Relaxed crystal structures

NbVS3 (P-6m2), relaxed in r2SCAN+rVV10:
{"group": "P-6m2", "cell": {"a": 3.235, "c": 18.556}, "sites": [["Nb", "2g", 0, 0, 0.4094], ["V", "2h", "1/3", "2/3", 0.0844], ["S", "1a", 0, 0, 0], ["S", "1f", "2/3", "1/3", 0.5], ["S", "2g", 0, 0, 0.1618], ["S", "2i", "2/3", "1/3", 0.3239]]}

NbVS3 (P6322), relaxed in r2SCAN+rVV10:
{"group": "P6_322", "cell": {"a": 5.703, "c": 12.043}, "sites": [["Nb", "4f", "1/3", "2/3", 0.9977], ["V", "2a", 0, 0, 0], ["V", "2c", "1/3", "2/3", 0.25], ["S", "12i", 0.3217, -0.0024, 0.3727]]}

NbVS3 (P-3), relaxed in r2SCAN+rVV10:
{"group": "P-3", "cell": {"a": 5.794, "c": 17.875}, "sites": [["V", "1a", 0, 0, 0], ["V", "2d", "1/3", "2/3", 0.9966], ["V", "2d", "1/3", "2/3", 0.159], ["V", "1b", 0, 0, 0.5], ["Nb", "2c", 0, 0, 0.3289], ["Nb", "2d", "1/3", "2/3", 0.3319], ["Nb", "2d", "1/3", "2/3", 0.6694], ["S", "6g", 0.3312, -0.0038, 0.0798], ["S", "6g", 0.6644, -0.0001, 0.2431], ["S", "6g", 0.669, 0.0018, 0.4179]]}

NbVS3 (P21/m), relaxed in r2SCAN+rVV10:
{"group": "P2_1/m", "cell": {"a": 6.055, "b": 3.403, "c": 8.695, "beta": 102.63}, "sites": [["Nb", "2e", 0.3078, 0.25, 0.0093], ["V", "2e", 0.1174, 0.25, 0.6403], ["S", "2e", 0.5193, 0.25, 0.7994], ["S", "2e", 0.964, 0.25, 0.1594], ["S", "2e", 0.7521, 0.25, 0.5037]]}

NbVS3 (P-1), relaxed in r2SCAN+rVV10:
{"group": "P-1", "cell": {"a": 5.92, "b": 6.777, "c": 10.168, "alpha": 104.48, "beta": 90.85, "gamma": 115.32}, "sites": [["Nb", "2i", 0.0335, 0.0078, 0.325], ["Nb", "2i", 0.4658, 0.9897, 0.1776], ["V", "1a", 0, 0, 0], ["V", "1f", 0.5, 0, 0.5], ["V", "2i", 0.2494, 0.5, 0.749], ["S", "2i", 0.0203, 0.7311, 0.1143], ["S", "2i", 0.048, 0.7507, 0.7932], ["S", "2i", 0.048, 0.7542, 0.4586], ["S", "2i", 0.4533, 0.251, 0.7056], ["S", "2i", 0.4542, 0.2438, 0.0419], ["S", "2i", 0.477, 0.2691, 0.3865]]}

NbVS3 (P-3), relaxed in r2SCAN+rVV10:
{"group": "P-3", "cell": {"a": 5.798, "c": 18.025}, "sites": [["V", "1a", 0, 0, 0], ["V", "2d", "1/3", "2/3", 0.9977], ["V", "2d", "1/3", "2/3", 0.157], ["V", "1b", 0, 0, 0.5], ["Nb", "6g", 0.3339, 0.0012, 0.3292], ["S", "6g", 0.3322, -0.0028, 0.0791], ["S", "6g", 0.6659, -0.0013, 0.2423], ["S", "6g", 0.6668, -0.001, 0.4159]]}

NbVS3 (P-1), relaxed in r2SCAN+rVV10:
{"group": "P-1", "cell": {"a": 6.67, "b": 6.687, "c": 17.882, "alpha": 90.29, "beta": 90.13, "gamma": 119.72}, "sites": [["Nb", "2i", 0.2449, 0.2405, 0.3271], ["Nb", "2i", 0.247, 0.2517, 0.6731], ["Nb", "2i", 0.2467, 0.7597, 0.6699], ["Nb", "2i", 0.249, 0.7443, 0.3282], ["V", "2i", 0.2499, 0.7185, 0.0058], ["V", "2i", 0.2565, 0.7595, 0.8432], ["V", "2i", 0.2626, 0.2627, 0.5001], ["V", "2i", 0.2774, 0.2806, 0.9991], ["S", "2i", 0.0804, 0.4083, 0.2407], ["S", "2i", 0.082, 0.9095, 0.2407], ["S", "2i", 0.0853, 0.4163, 0.917], ["S", "2i", 0.085, 0.9123, 0.4187], ["S", "2i", 0.0872, 0.4152, 0.4164], ["S", "2i", 0.0879, 0.9108, 0.931], ["S", "2i", 0.4139, 0.5887, 0.5848], ["S", "2i", 0.4174, 0.5934, 0.7576], ["S", "2i", 0.4181, 0.0905, 0.5837], ["S", "2i", 0.4183, 0.0899, 0.7594], ["S", "2i", 0.4192, 0.0826, 0.0753], ["S", "2i", 0.4188, 0.5755, 0.0861]]}

NbVS3 (P-3), relaxed in r2SCAN+rVV10:
{"group": "P-3", "cell": {"a": 5.793, "c": 35.744}, "sites": [["V", "1a", 0, 0, 0], ["V", "2c", 0, 0, 0.0821], ["V", "2d", "1/3", "2/3", 0.0785], ["V", "2d", "2/3", "1/3", 0.0804], ["V", "2d", "1/3", "2/3", 0.1598], ["Nb", "2c", 0, 0, 0.2456], ["Nb", "2d", "1/3", "2/3", 0.2463], ["Nb", "2d", "2/3", "1/3", 0.2448], ["V", "2d", "2/3", "1/3", 0.3302], ["Nb", "2c", 0, 0, 0.4144], ["Nb", "2d", "1/3", "2/3", 0.4152], ["Nb", "2d", "2/3", "1/3", 0.416], ["V", "1b", 0, 0, 0.5], ["S", "6g", 0.6704, 0.0023, 0.0405], ["S", "6g", 0.3354, -0.0016, 0.1203], ["S", "6g", 0.6667, -0.0022, 0.2018], ["S", "6g", 0.6684, 0.0023, 0.2893], ["S", "6g", 0.3358, 0.0004, 0.3714], ["S", "6g", 0.3309, -0.0021, 0.4589]]}

NbVS3 (P312), relaxed in r2SCAN+rVV10:
{"group": "P312", "cell": {"a": 5.787, "c": 17.908}, "sites": [["V", "1a", 0, 0, 0], ["V", "1c", "1/3", "2/3", 0], ["V", "1e", "2/3", "1/3", 0], ["V", "2h", "1/3", "2/3", 0.1598], ["V", "1b", 0, 0, 0.5], ["Nb", "2g", 0, 0, 0.3291], ["Nb", "2h", "1/3", "2/3", 0.3321], ["Nb", "2i", "2/3", "1/3", 0.3307], ["S", "6l", 0.3332, -0.0004, 0.0802], ["S", "6l", 0.6645, -0.0001, 0.2433], ["S", "6l", 0.6688, 0.0017, 0.418]]}

NbVS3 (P-1), relaxed in r2SCAN+rVV10:
{"group": "P-1", "cell": {"a": 5.803, "b": 10.024, "c": 17.86, "alpha": 89.95, "beta": 90.03, "gamma": 90.02}, "sites": [["V", "2i", 0.2698, 0.2478, -0.0017], ["V", "2i", 0.265, 0.5864, 0.9965], ["V", "2i", 0.2559, 0.9278, 0.0044], ["V", "2i", 0.2425, 0.5861, 0.1577], ["V", "2i", 0.757, 0.0819, 0.1599], ["V", "2i", 0.25, 0.2505, 0.4999], ["Nb", "2i", 0.2506, 0.2504, 0.3287], ["Nb", "2i", 0.749, 0.75, 0.3289], ["Nb", "2i", 0.2489, 0.5838, 0.3316], ["Nb", "2i", 0.7506, 0.0838, 0.332], ["Nb", "2i", 0.2507, 0.9169, 0.3308], ["Nb", "2i", 0.7486, 0.4171, 0.3301], ["S", "2i", 0.5875, 0.2443, 0.081], ["S", "2i", 0.5795, 0.5835, 0.0821], ["S", "2i", 0.5816, 0.9163, 0.0834], ["S", "2i", 0.0802, 0.7521, 0.0765], ["S", "2i", 0.0821, 0.0886, 0.0789], ["S", "2i", 0.0893, 0.419, 0.0759], ["S", "2i", 0.9149, 0.2504, 0.243], ["S", "2i", 0.9161, 0.5828, 0.2427], ["S", "2i", 0.9193, 0.9177, 0.2436], ["S", "2i", 0.4132, 0.7507, 0.2429], ["S", "2i", 0.4197, 0.0823, 0.243], ["S", "2i", 0.4156, 0.4188, 0.2424], ["S", "2i", 0.9186, 0.2516, 0.4177], ["S", "2i", 0.914, 0.5834, 0.4176], ["S", "2i", 0.9176, 0.9154, 0.418], ["S", "2i", 0.4178, 0.7507, 0.418], ["S", "2i", 0.4153, 0.084, 0.4179], ["S", "2i", 0.417, 0.416, 0.4176]]}

NbVS3 (P-3c1), relaxed in r2SCAN+rVV10:
{"group": "P-3c1", "cell": {"a": 5.824, "c": 23.755}, "sites": [["Nb", "2a", 0, 0, 0.25], ["Nb", "4d", "1/3", "2/3", 0.2512], ["Nb", "2b", 0, 0, 0], ["V", "4d", "1/3", "2/3", 0.9969], ["V", "4d", "1/3", "2/3", 0.1223], ["S", "12g", 0.3356, -0.0035, 0.0618], ["S", "12g", 0.6662, -0.003, 0.1846]]}

NbVS3 (P6322), relaxed in r2SCAN+rVV10:
{"group": "P6_322", "cell": {"a": 5.803, "c": 23.863}, "sites": [["Nb", "2a", 0, 0, 0], ["Nb", "4f", "1/3", "2/3", 0.9988], ["Nb", "2c", "1/3", "2/3", 0.25], ["V", "2b", 0, 0, 0.25], ["V", "2d", "1/3", "2/3", 0.75], ["V", "4f", "1/3", "2/3", 0.1274], ["S", "12i", 0.3312, -0.0028, 0.0653], ["S", "12i", 0.673, 0.0064, 0.1877]]}

NbVS3 (P-3c1), relaxed in r2SCAN+rVV10:
{"group": "P-3c1", "cell": {"a": 5.725, "c": 36.156}, "sites": [["V", "2b", 0, 0, 0], ["Nb", "4c", 0, 0, 0.085], ["Nb", "4d", "1/3", "2/3", 0.0838], ["Nb", "4d", "2/3", "1/3", 0.0844], ["V", "4d", "1/3", "2/3", 0.169], ["V", "2a", 0, 0, 0.25], ["V", "4d", "1/3", "2/3", 0.2508], ["S", "12g", 0.3339, 0.0015, 0.0408], ["S", "12g", 0.3352, 0.001, 0.128], ["S", "12g", 0.6626, -0.0042, 0.2102]]}

NbVS3 (P321), relaxed in r2SCAN+rVV10:
{"group": "P321", "cell": {"a": 5.727, "c": 12.064}, "sites": [["Nb", "1a", 0, 0, 0], ["Nb", "1b", 0, 0, 0.5], ["Nb", "2d", "1/3", "2/3", 0.0021], ["V", "2d", "1/3", "2/3", 0.4979], ["V", "2d", "1/3", "2/3", 0.747], ["S", "6g", -0.0021, 0.341, 0.377], ["S", "6g", -0.0013, 0.6676, 0.1307]]}
